Relaxed structures: amorphous SiO2/HfO2 with an oxide layer of 50% Be and 50% Li

Each slab has the added oxide between SiO2 below and HfO2 above. Learned potentials melted, quenched and relaxed it. DFT then relaxed only its middle, for up to 12 steps.

A slab (Be4Hf24Li4O102Si24), relaxed in r2SCAN:
158
Lattice="10.5 0 0 0 10.5 0 0 0 27" pbc="T T F"
O 4.651 5.591 5.028
O 7.371 4.934 5.056
O 6.246 7.569 5.242
O 1.428 1.684 5.303
O 9.384 2.866 5.298
O 2.756 3.813 5.264
Si 6.162 5.963 5.545
O 9.777 0.232 5.567
O 4.251 1.66 5.73
Si 3.29 5.213 5.847
Si 10.389 1.69 5.871
O 6.855 2.518 5.908
Si 8.045 3.649 5.884
O 2.093 6.323 5.859
O 6.211 10.37 5.869
Si 2.782 2.344 5.952
O 8.3 8.687 6.016
O 0.492 8.458 6.206
Si 6.706 8.83 6.189
Si 5.757 1.38 6.343
Si 9.676 9.382 6.451
Si 1.117 7.121 6.897
O 6.214 5.723 7.15
O 8.59 4.231 7.324
O 3.717 4.89 7.377
O 10.267 6.33 7.383
O 10.495 1.789 7.503
O 2.528 2.356 7.571
O 6.161 8.542 7.685
O 5.701 1.542 7.956
O 9.468 9.701 8.022
Si 9.78 4.975 8.149
O 0.676 4.146 8.188
Si 5.046 5.304 8.182
O 2.06 7.514 8.169
Si 1.121 2.605 8.345
O 3.906 9.188 8.753
Si 5.194 8.25 8.927
O 5.624 4.055 9.006
O 4.711 6.644 9.037
O 1.393 9.874 8.986
Si 10.487 0.114 9.187
Si 5.498 2.453 9.288
Si 2.425 8.675 9.255
O 0.691 1.682 9.63
O 9.229 5.197 9.606
O 4.008 2.335 9.948
O 5.881 8.422 10.372
O 6.555 2.062 10.46
Li 3.366 6.444 10.595
O 9.749 10.343 10.619
O 2.522 8.106 10.726
O 7.172 6.185 10.87
Si 8.723 5.804 10.981
Si 3.624 2.909 11.415
O 9.68 7.043 11.35
O 3.223 4.487 11.513
Si 6.129 7.272 11.495
O 2.359 2.042 11.883
O 4.822 6.474 11.982
Si 6.279 1.848 12.075
O 8.927 4.646 12.096
Si 9.907 10.273 12.239
O 4.932 2.762 12.39
Li 2.53 9.038 12.409
O 6.079 0.351 12.491
Be 4.032 5.337 12.598
O 0.382 8.993 12.614
Li 1.547 4.618 12.656
O 6.87 8.039 12.707
Si 10.404 7.425 12.757
O 0.176 1.079 12.932
O 7.502 2.56 12.952
O 1.166 6.463 13.032
O 8.535 10.18 13.04
Be 6.961 9.776 13.143
Si 1.735 1.502 13.279
Si 8.191 3.985 13.365
O 2.563 0.231 13.778
Be 2.463 6.758 13.822
O 9.332 7.288 13.95
O 7.075 4.987 14.028
O 3.253 5.377 13.966
Li 8.84 1.287 14.148
O 2.977 8.137 14.105
O 1.807 2.84 14.237
O 9.34 3.634 14.459
Hf 7.437 7.424 14.579
O 6.511 9.322 14.695
Hf 2.807 9.531 15.441
Hf 2.767 4.047 15.501
O 5.882 6.663 15.781
O 1.111 0.23 16.043
O 8.754 0.565 15.953
O 4.675 4.06 16.011
Hf 6.475 4.701 16.037
O 4.45 0.482 16.057
O 1.14 5.142 16.14
O 8.372 5.876 16.097
O 8.264 8.453 16.195
Hf 9.717 4.33 16.316
O 1.302 8.217 16.282
Hf 10.03 9.466 16.526
Hf 5.953 9.715 16.546
O 7.78 3.315 16.74
O 4.196 8.56 16.717
O 2.763 2.527 16.911
Be 3.739 1.264 17.166
O 10.225 2.758 17.42
Hf 8.354 1.576 17.572
Hf 1.12 6.715 17.608
Hf 4.877 6.935 17.637
Hf 1.257 1.429 17.669
Hf 8.185 7.092 17.741
O 6.7 0.479 17.959
O 6.482 5.556 18.04
O 3.023 6.028 17.973
O 9.984 8.058 18
O 6.437 8.216 17.998
O 10 0.24 18.149
O 2.919 0.339 18.142
O 9.943 5.538 18.093
O 1.256 1.534 19.774
O 4.751 1.533 19.768
O 8.26 1.536 19.766
O 1.257 6.783 19.77
O 4.754 6.784 19.77
O 8.257 6.787 19.767
O 1.255 4.261 19.964
O 4.752 4.262 19.959
O 8.253 4.264 19.96
O 1.257 9.509 19.962
O 4.753 9.512 19.966
O 8.256 9.516 19.962
Hf 3.004 0.13 20.259
Hf 6.504 0.129 20.253
Hf 10.008 0.132 20.255
Hf 3.003 5.381 20.255
Hf 6.503 5.381 20.253
Hf 10.004 5.38 20.253
Hf 4.752 2.795 21.349
Hf 8.254 2.794 21.348
Hf 8.255 8.047 21.35
Hf 1.254 2.796 21.355
Hf 1.254 8.045 21.353
Hf 4.754 8.044 21.354
O 3.005 1.507 21.728
O 6.505 1.506 21.719
O 10.004 1.506 21.725
O 3.004 6.756 21.725
O 6.506 6.756 21.722
O 10.005 6.758 21.722
O 3.004 3.948 21.781
O 6.501 3.945 21.775
O 10.002 3.947 21.779
O 3.003 9.197 21.786
O 6.505 9.197 21.779
O 10.005 9.199 21.779

A slab (Be4Hf24Li4O102Si24), relaxed in r2SCAN:
158
Lattice="10.5 0 0 0 10.5 0 0 0 28" pbc="T T F"
O 0.847 8.879 5.339
O 0.932 1.259 5.555
O 0.265 6.257 5.666
O 2.784 7.264 5.682
Si 1.23 7.497 6.109
Si 0.783 10.255 6.19
O 1.045 3.868 6.26
O 8.918 4.305 6.328
O 5.348 8.243 6.292
O 4.71 5.647 6.419
Si 4.135 7.156 6.538
Si 10.377 4.962 6.573
Si 1.398 2.364 6.684
O 9.794 10.191 6.787
O 8.168 1.87 6.91
O 2.973 2.084 6.985
O 4.761 0.127 7.076
O 6.418 3.913 7.106
O 2.071 10.156 7.209
Si 7.937 3.423 7.283
O 7.31 9.97 7.291
Si 5.804 9.42 7.36
Si 8.584 0.428 7.534
Si 3.33 0.616 7.615
Si 5.347 4.935 7.735
O 1.03 7.616 7.739
O 0.608 2.029 8.065
O 10.328 5.417 8.135
O 3.703 7.353 8.097
O 4.253 4.157 8.644
O 5.888 6.121 8.757
O 8.192 3.64 8.857
Si 0.256 6.779 8.904
O 5.713 8.797 8.863
O 9.165 0.664 9.055
O 3.46 0.611 9.222
Si 4.938 7.411 9.154
Si 10.468 1.528 9.475
O 9.352 7.302 9.571
Si 3.558 4.007 10.105
O 1.276 7.255 10.122
O 2.571 2.755 10.206
O 1.057 0.652 10.306
O 2.57 5.242 10.319
O 10.032 2.748 10.431
Si 8.666 3.619 10.402
Si 2.596 1.165 10.454
O 4.181 7.328 10.566
Si 2.659 6.751 10.844
O 8.989 5.11 10.887
Si 8.706 6.688 10.946
O 7.169 7.111 11.177
O 7.587 3.012 11.412
O 4.537 4.012 11.39
O 3.238 0.77 11.85
Li 0.862 8.11 11.971
O 5.88 1.281 12.12
O 2.392 7.142 12.345
O 9.599 7.169 12.251
O 4.917 9.411 12.486
Si 4.599 0.469 12.718
Si 6.858 2.425 12.734
Hf 6.445 8.257 12.651
O 8.144 9.163 12.901
Si 4.481 4.126 13.021
O 5.918 3.556 13.466
O 4.332 5.665 13.541
Si 9.304 8.201 13.505
O 0.304 8.851 13.63
O 3.192 3.373 13.719
Be 2.862 6.53 13.666
O 7.888 1.948 13.867
O 4.366 0.946 14.212
Be 1.907 4.111 14.306
O 1.687 5.599 14.326
O 6.404 7.384 14.381
O 1.925 0.023 14.752
O 3.239 7.466 14.95
O 8.943 7.673 14.97
Si 0.595 9.706 15.012
O 9.799 0.097 15.241
Hf 2.83 1.683 15.237
O 1.281 3.102 15.246
O 6.897 10.042 15.288
Hf 4.962 6.477 15.444
Hf 8.05 1.025 15.602
Hf 1.791 6.579 16.084
O 6.285 5.128 16.211
Hf 7.472 8.349 16.208
O 0.815 8.576 16.266
O 8.972 4.269 16.381
O 3.499 5.38 16.544
O 6.754 2.58 16.63
O 5.412 8.053 16.749
O 4.179 1.885 16.81
Si 7.403 4.098 16.773
O 1.671 1.403 17.082
O 0.681 5.256 17.139
Hf 0.441 3.034 17.156
O 9.286 1.694 17.294
Be 5.36 2.703 17.347
O 8.314 9.732 17.457
O 7.988 6.972 17.734
Be 9.34 0.281 17.908
O 2.542 7.341 18.006
Hf 9.36 5.476 18.242
Hf 0.979 8.75 18.327
O 2.608 9.908 18.349
O 7.553 4.359 18.384
Li 6.507 5.931 18.445
Hf 4.264 8.634 18.365
Hf 3.171 1.407 18.476
O 2.244 3.38 18.483
Hf 3.402 4.974 18.498
O 4.883 3.566 18.637
O 4.929 0.008 18.894
Li 8.467 2.619 18.891
O 10.126 3.644 18.938
O 10.395 7.143 18.942
Li 8.324 8.466 18.877
O 10.424 10.338 18.898
O 4.931 6.802 18.986
O 3.743 1.754 20.544
O 8.991 1.752 20.541
O 3.738 5.246 20.546
O 8.988 5.246 20.548
O 3.742 8.745 20.547
O 8.99 8.743 20.546
O 1.016 1.749 20.741
O 6.267 1.747 20.736
O 1.014 5.248 20.749
O 6.265 5.246 20.743
O 1.016 8.745 20.744
O 6.266 8.746 20.741
Hf 5.15 3.496 21.029
Hf 10.401 3.497 21.033
Hf 5.151 6.995 21.03
Hf 10.401 6.997 21.036
Hf 5.154 10.497 21.03
Hf 10.404 10.497 21.028
Hf 2.488 1.748 22.128
Hf 7.738 1.748 22.125
Hf 2.487 5.246 22.133
Hf 7.736 5.245 22.131
Hf 2.487 8.745 22.131
Hf 7.736 8.745 22.129
O 3.781 -0.001 22.5
O 9.03 -0.001 22.495
O 3.779 3.496 22.503
O 9.03 3.496 22.505
O 3.778 6.996 22.501
O 9.028 6.997 22.506
O 1.338 3.495 22.56
O 6.588 3.495 22.554
O 1.338 6.999 22.564
O 6.588 6.997 22.557
O 1.341 10.498 22.554
O 6.591 10.499 22.554
